Relaxed surfaces of K2PbO3 (Cmc21)

Miller indices refer to the conventional cell with roughly a = 10.7 Å, b = 7.0 Å, c = 6.0 Å. A slab's termination, or an adsorbate's site, needn't be the most stable one. Unless it was free, the lattice is the bulk crystal's, which may come from another functional.

A (100) slab with H2O added as an adsorbate (2 H, 8 K, 13 O and 4 Pb atoms), relaxed in r2SCAN with the first 8 atoms held:
27
Lattice="6.0067 0 0 0 6.9652 0 0 0 24.3411" pbc="T T F"
K 4.349 1.193 6.603
K 1.348 5.774 6.608
O 0.023 3.214 6.925
O 3.027 3.751 6.925
O 2.262 0.822 8.186
O 5.261 6.146 8.186
Pb 1.629 2.762 8.285
Pb 4.632 4.204 8.284
O 0.089 3.35 9.731
O 3.094 3.627 9.731
K 4.467 0.993 10
K 1.456 5.975 9.988
K 1.438 2.462 11.841
K 4.48 4.451 11.912
O 3.077 0.145 12.124
O 0.058 6.945 12.106
O 2.237 4.325 13.484
Pb 1.542 6.239 13.495
Pb 4.544 0.681 13.621
O 5.165 2.61 13.821
O 5.826 6.388 14.847
O 2.81 0.339 14.92
K 1.302 2.592 15.305
K 4.091 4.514 15.388
H 0.85 5.748 16.2
H 2.258 6.209 16.249
O 1.699 5.487 16.624

A (100) slab with H2O added as an adsorbate (2 H, 8 K, 13 O and 4 Pb atoms), relaxed in r2SCAN with the first 8 atoms held:
27
Lattice="6.0067 0 0 0 6.9652 0 0 0 24.3411" pbc="T T F"
K 4.349 1.193 6.603
K 1.348 5.774 6.608
O 0.023 3.214 6.925
O 3.027 3.751 6.925
O 2.262 0.822 8.186
O 5.261 6.146 8.186
Pb 1.629 2.762 8.285
Pb 4.632 4.204 8.284
O 0.089 3.343 9.729
O 3.087 3.632 9.73
K 4.466 1.004 10.006
K 1.451 5.986 9.993
K 4.456 4.499 11.848
K 1.472 2.531 11.895
O 0.087 6.803 12.126
O 3.07 0.12 12.155
Pb 4.636 0.724 13.539
O 5.244 2.664 13.544
Pb 1.609 6.263 13.607
O 2.246 4.334 13.727
O 5.999 6.721 14.939
O 3.021 0.379 14.952
K 4.31 4.543 15.315
K 1.153 2.388 15.361
H 3.453 1.376 16.032
O 3.667 2.151 16.68
H 3.851 1.714 17.514

A (100) slab with H2O added as an adsorbate (2 H, 8 K, 13 O and 4 Pb atoms), relaxed in r2SCAN with the first 8 atoms held:
27
Lattice="6.0067 0 0 0 6.9652 0 0 0 24.3411" pbc="T T F"
K 4.349 1.193 6.603
K 1.348 5.774 6.608
O 0.023 3.214 6.925
O 3.027 3.751 6.925
O 2.262 0.822 8.186
O 5.261 6.146 8.186
Pb 1.629 2.762 8.285
Pb 4.632 4.204 8.284
O 0.089 3.346 9.73
O 3.091 3.63 9.732
K 4.462 0.997 9.99
K 1.455 5.975 9.969
K 1.406 2.476 11.893
K 4.49 4.46 11.888
O 3.066 0.118 12.096
O 0.052 6.834 12.081
O 2.236 4.371 13.526
Pb 1.569 6.37 13.53
Pb 4.574 0.709 13.568
O 5.271 2.608 13.655
H 2.01 4.162 14.511
O 2.94 0.287 14.909
O 5.93 6.592 14.877
K 4.48 4.447 15.486
K 1.083 1.75 16.047
O 1.805 4.099 16.07
H 1.639 5.019 16.296

A (100) slab with H2O added as an adsorbate (2 H, 8 K, 13 O and 4 Pb atoms), relaxed in r2SCAN with the first 8 atoms held:
27
Lattice="6.0067 0 0 0 6.9652 0 0 0 24.3411" pbc="T T F"
K 4.349 1.193 6.603
K 1.348 5.774 6.608
O 0.023 3.214 6.925
O 3.027 3.751 6.925
O 2.262 0.822 8.186
O 5.261 6.146 8.186
Pb 1.629 2.762 8.285
Pb 4.632 4.204 8.284
O 0.087 3.335 9.734
O 3.091 3.636 9.731
K 4.463 0.989 9.975
K 1.457 5.974 9.962
K 1.414 2.493 11.934
K 4.464 4.42 11.898
O 3.067 0.128 12.066
O 0.032 6.85 12.07
Pb 1.565 6.29 13.465
Pb 4.553 0.678 13.561
O 2.2 4.345 13.607
O 5.271 2.569 13.755
O 2.889 0.302 14.875
O 5.907 6.502 14.865
H 1.64 4.245 15.041
K 4.236 4.482 15.364
K 0.971 1.77 15.831
O 1.352 4.32 16.04
H 0.916 5.188 16.027

A (100) slab with NH3 added as an adsorbate (3 H, 8 K, 1 N, 12 O and 4 Pb atoms), relaxed in r2SCAN with the first 8 atoms held:
28
Lattice="6.0067 0 0 0 6.9652 0 0 0 24.3411" pbc="T T F"
K 4.349 1.193 6.603
K 1.348 5.774 6.608
O 0.023 3.214 6.925
O 3.027 3.751 6.925
O 2.262 0.822 8.186
O 5.261 6.146 8.186
Pb 1.629 2.762 8.285
Pb 4.632 4.204 8.284
O 0.091 3.347 9.731
O 3.088 3.627 9.731
K 4.471 1.003 10.003
K 1.456 5.989 9.998
K 4.454 4.504 11.841
K 1.472 2.524 11.888
O 3.073 0.076 12.12
O 0.082 6.819 12.14
Pb 4.582 0.714 13.535
O 5.236 2.643 13.531
Pb 1.584 6.278 13.615
O 2.242 4.352 13.761
O 2.903 0.479 14.898
O 5.908 6.658 14.945
K 1.187 2.459 15.289
K 4.369 4.463 15.29
H 3.878 1.361 16.438
H 5.375 0.919 16.566
N 4.748 1.663 16.895
H 4.616 1.51 17.89

A (100) slab (8 K, 12 O and 4 Pb atoms), relaxed in r2SCAN with the first 8 atoms held:
24
Lattice="6.0067 0 0 0 6.9652 0 0 0 24.3411" pbc="T T F"
K 4.349 1.193 6.603
K 1.348 5.774 6.608
O 0.023 3.214 6.925
O 3.027 3.751 6.925
O 2.262 0.822 8.186
O 5.261 6.146 8.186
Pb 1.629 2.762 8.285
Pb 4.632 4.204 8.284
O 0.083 3.33 9.731
O 3.086 3.639 9.731
K 4.467 0.984 9.999
K 1.464 5.984 10
K 1.468 2.506 11.857
K 4.472 4.462 11.858
O 3.088 0.165 12.133
O 0.085 6.804 12.133
Pb 4.64 0.72 13.578
Pb 1.637 6.246 13.577
O 5.27 2.662 13.677
O 2.27 4.305 13.676
O 3.038 0.262 14.939
O 0.034 6.702 14.939
K 1.358 2.29 15.253
K 4.36 4.675 15.255
